Relaxed structures: Mg4Cr4Fe8B15C

A second C atom was put on B sites at different distances from the first, in C-doped MgCrFe2B4. All runs used one cell of 32 atoms, in which the atoms and the lattice relaxed.

Mg4Cr4Fe8B15C (Fmm2), spin-polarized, relaxed in PBEsol:
{"group": "Fmm2", "cell": {"a": 5.802, "b": 11.436, "c": 17.073}, "sites": [["B", "4a", 0, 0, 0.4492], ["B", "4a", 0, 0, 0.5507], ["B", "4a", 0, 0, 0.9521], ["B", "8b", 0.25, 0.25, 0.1076], ["B", "8b", 0.25, 0.25, 0.3924], ["B", "8c", 0, 0.2489, 0.5506], ["B", "8c", 0, 0.2499, 0.4492], ["B", "8d", 0.2465, 0, 0.1056], ["B", "8d", 0.249, 0, 0.8932], ["C", "4a", 0, 0, 0.0511], ["Cr", "16e", 0.2499, 0.1252, 0.5003], ["Fe", "8c", 0, 0.1241, 0.1335], ["Fe", "8c", 0, 0.1244, 0.8661], ["Fe", "8c", 0, 0.1248, 0.6345], ["Fe", "8c", 0, 0.1248, 0.3654], ["Mg", "8b", 0.25, 0.25, 0.25], ["Mg", "8d", 0.2498, 0, 0.7498]]}

Mg2Cr2Fe4B7C (Fmmm), close pair, spin-polarized, relaxed in PBEsol:
{"group": "Fmmm", "cell": {"a": 5.766, "b": 11.458, "c": 17.16}, "sites": [["B", "8i", 0, 0, 0.4502], ["B", "16j", 0.25, 0.25, 0.1074], ["B", "16m", 0, 0.2466, 0.45], ["B", "16n", 0.2475, 0, 0.1062], ["C", "8i", 0, 0, 0.0593], ["Cr", "16o", 0.239, 0.1233, 0], ["Fe", "16m", 0, 0.1242, 0.3662], ["Fe", "16m", 0, 0.1268, 0.1345], ["Mg", "8d", 0.25, 0, 0.25], ["Mg", "8f", 0.25, 0.25, 0.25]]}

Mg2Cr2Fe4B7C (Fmm2), middle pair, spin-polarized, relaxed in PBEsol:
{"group": "Fmm2", "cell": {"a": 5.782, "b": 11.514, "c": 16.994}, "sites": [["B", "8c", 0, 0.124, 0.4256], ["B", "8c", 0, 0.125, 0.8273], ["B", "8c", 0, 0.125, 0.3242], ["B", "16e", 0.2463, 0.125, 0.9808], ["B", "16e", 0.249, 0.125, 0.768], ["C", "8c", 0, 0.1257, 0.9258], ["Cr", "8b", 0.25, 0.25, 0.3756], ["Cr", "8d", 0.2482, 0, 0.3755], ["Fe", "4a", 0, 0, 0.007], ["Fe", "4a", 0, 0, 0.2408], ["Fe", "4a", 0, 0, 0.5091], ["Fe", "4a", 0, 0, 0.7422], ["Fe", "8c", 0, 0.2493, 0.0079], ["Fe", "8c", 0, 0.2495, 0.7415], ["Mg", "16e", 0.2499, 0.125, 0.6248]]}

Mg2Cr2Fe4B7C (C2/m), far pair, spin-polarized, relaxed in PBEsol:
{"group": "C2/m", "cell": {"a": 11.516, "b": 5.781, "c": 10.261, "beta": 124.1}, "sites": [["B", "4i", 0.0734, 0, 0.3987], ["B", "4i", 0.0783, 0.5, 0.405], ["B", "4i", 0.1757, 0, 0.6016], ["B", "8j", 0.0179, 0.2511, 0.286], ["B", "8j", 0.2308, 0.2537, 0.7114], ["C", "4i", 0.1766, 0.5, 0.6021], ["Cr", "4f", 0.25, 0.25, 0.5], ["Cr", "4h", 0, 0.2481, 0.5], ["Fe", "4i", 0.1161, 0.5, 0.2332], ["Fe", "4i", 0.1171, 0, 0.2335], ["Fe", "4i", 0.1326, 0.5, 0.7645], ["Fe", "4i", 0.1342, 0, 0.7684], ["Mg", "8j", 0.1252, 0.2502, 0.0004]]}
